Relaxed crystal structures

PaO2H (Fm-3m), relaxed in r2SCAN:
{"group": "Fm-3m", "cell": {"a": 5.403}, "sites": [["Pa", "4a", 0, 0, 0], ["O", "8c", 0.25, 0.25, 0.25], ["H", "4b", 0.5, 0.5, 0.5]]}

PaO2H (P63/mmc), relaxed in r2SCAN:
{"group": "P6_3/mmc", "cell": {"a": 3.802, "c": 6.684}, "sites": [["Pa", "2c", "1/3", "2/3", 0.25], ["H", "2b", 0, 0, 0.25], ["O", "4f", "1/3", "2/3", 0.5815]]}

Ba2InHO3 (Immm), relaxed in r2SCAN:
{"group": "Immm", "cell": {"a": 3.959, "b": 4.282, "c": 13.576}, "sites": [["In", "2a", 0, 0, 0], ["Ba", "4i", 0, 0, 0.3511], ["O", "2d", 0.5, 0, 0.5], ["O", "4i", 0, 0, 0.1602], ["H", "2b", 0, 0.5, 0.5]]}

BaInHO2 (P4/mmm), relaxed in r2SCAN:
{"group": "P4/mmm", "cell": {"a": 4.298, "c": 3.921}, "sites": [["In", "1a", 0, 0, 0], ["Ba", "1d", 0.5, 0.5, 0.5], ["O", "2f", 0, 0.5, 0], ["H", "1b", 0, 0, 0.5]]}

K2NbHO3 (I4mm), relaxed in r2SCAN:
{"group": "I4mm", "cell": {"a": 3.965, "c": 13.7}, "sites": [["Nb", "2a", 0, 0, 0.02], ["K", "2a", 0, 0, 0.3607], ["K", "2a", 0, 0, 0.6644], ["O", "4b", 0, 0.5, 0.0034], ["O", "2a", 0, 0, 0.154], ["H", "2a", 0, 0, 0.8635]]}

Rb2NbHO3 (I4mm), relaxed in r2SCAN:
{"group": "I4mm", "cell": {"a": 4.003, "c": 14.557}, "sites": [["Nb", "2a", 0, 0, 0.02], ["Rb", "2a", 0, 0, 0.3601], ["Rb", "2a", 0, 0, 0.6674], ["O", "4b", 0, 0.5, 0.005], ["O", "2a", 0, 0, 0.1458], ["H", "2a", 0, 0, 0.8728]]}

Cs2NbHO3 (I4mm), relaxed in r2SCAN:
{"group": "I4mm", "cell": {"a": 4.038, "c": 15.84}, "sites": [["Nb", "2a", 0, 0, 0.02], ["Cs", "2a", 0, 0, 0.3621], ["Cs", "2a", 0, 0, 0.6736], ["O", "4b", 0, 0.5, 0.0066], ["O", "2a", 0, 0, 0.1355], ["H", "2a", 0, 0, 0.8873]]}

Cs2NbHO3 (Cm), relaxed in r2SCAN:
{"group": "Cm", "cell": {"a": 5.829, "b": 5.807, "c": 8.291, "beta": 110.35}, "sites": [["Nb", "2a", 0.038, 0, 0.04], ["Cs", "2a", 0.3532, 0, 0.7227], ["Cs", "2a", 0.665, 0, 0.3427], ["O", "4b", 0.2355, 0.2449, 0.0139], ["O", "2a", 0.1162, 0, 0.2745], ["H", "2a", 0.8661, 0, 0.7766]]}

Ac2HAsO2 (P3m1), relaxed in r2SCAN:
{"group": "P3m1", "cell": {"a": 4.331, "c": 7.407}, "sites": [["Ac", "1b", "1/3", "2/3", 0.29], ["Ac", "1c", "2/3", "1/3", 0.7131], ["O", "1b", "1/3", "2/3", 0.6238], ["O", "1c", "2/3", "1/3", 0.3789], ["As", "1a", 0, 0, 0.99], ["H", "1a", 0, 0, 0.1945]]}

Ac2HAsO2 (Cm), relaxed in r2SCAN:
{"group": "Cm", "cell": {"a": 7.212, "b": 4.332, "c": 7.695, "beta": 88.28}, "sites": [["Ac", "2a", 0.3333, 0, 0.29], ["Ac", "2a", 0.6565, 0, 0.7005], ["O", "2a", 0.3227, 0, 0.6133], ["O", "2a", 0.6671, 0, 0.3758], ["As", "2a", -0.0084, 0, -0.0045], ["H", "2a", 0.2013, 0, 0.9541]]}

Ac2HAsO2 (Cm), relaxed in LDA:
{"group": "Cm", "cell": {"a": 7.056, "b": 4.249, "c": 7.559, "beta": 88.44}, "sites": [["Ac", "2a", 0.3333, 0, 0.29], ["Ac", "2a", 0.6593, 0, 0.7027], ["O", "2a", 0.3241, 0, 0.6149], ["O", "2a", 0.6689, 0, 0.3763], ["As", "2a", 0.9937, 0, 0.9964], ["H", "2a", 0.2106, 0, 0.9511]]}

Ac2HAsO2 (Imm2), relaxed in LDA:
{"group": "Imm2", "cell": {"a": 4.186, "b": 13.382, "c": 4.014}, "sites": [["Ac", "4d", 0, 0.3462, 0], ["O", "4d", 0, 0.2468, 0.4992], ["As", "2a", 0, 0, 0.9883], ["H", "2a", 0, 0, 0.3798]]}

Ac2HAsO2 (Imm2), relaxed in r2SCAN:
{"group": "Imm2", "cell": {"a": 4.272, "b": 13.685, "c": 4.107}, "sites": [["Ac", "4d", 0, 0.3443, 0], ["O", "4d", 0, 0.2472, 0.4982], ["As", "2a", 0, 0, 0.9819], ["H", "2a", 0, 0, 0.3592]]}
